Relaxed structures: Ni3Sn2In

In Ni3Sn2In, a fraction x of the In atoms was replaced by Bi. Every composition used one cell of 12 atoms with 2 of these sites, and the atoms and the lattice relaxed.

Ni6Sn4InBi (Amm2), relaxed in PBEsol (VASP):
{"group": "Amm2", "cell": {"a": 5.041, "b": 11.897, "c": 6.841}, "sites": [["Bi", "2a", 0, 0, 0.3392], ["In", "2b", 0.5, 0, 0.6665], ["Ni", "4c", 0.2509, 0, 0.0001], ["Ni", "8f", 0.2508, 0.1717, 0.4999], ["Sn", "4d", 0, 0.1641, 0.8313], ["Sn", "4e", 0.5, 0.1667, 0.166]]}
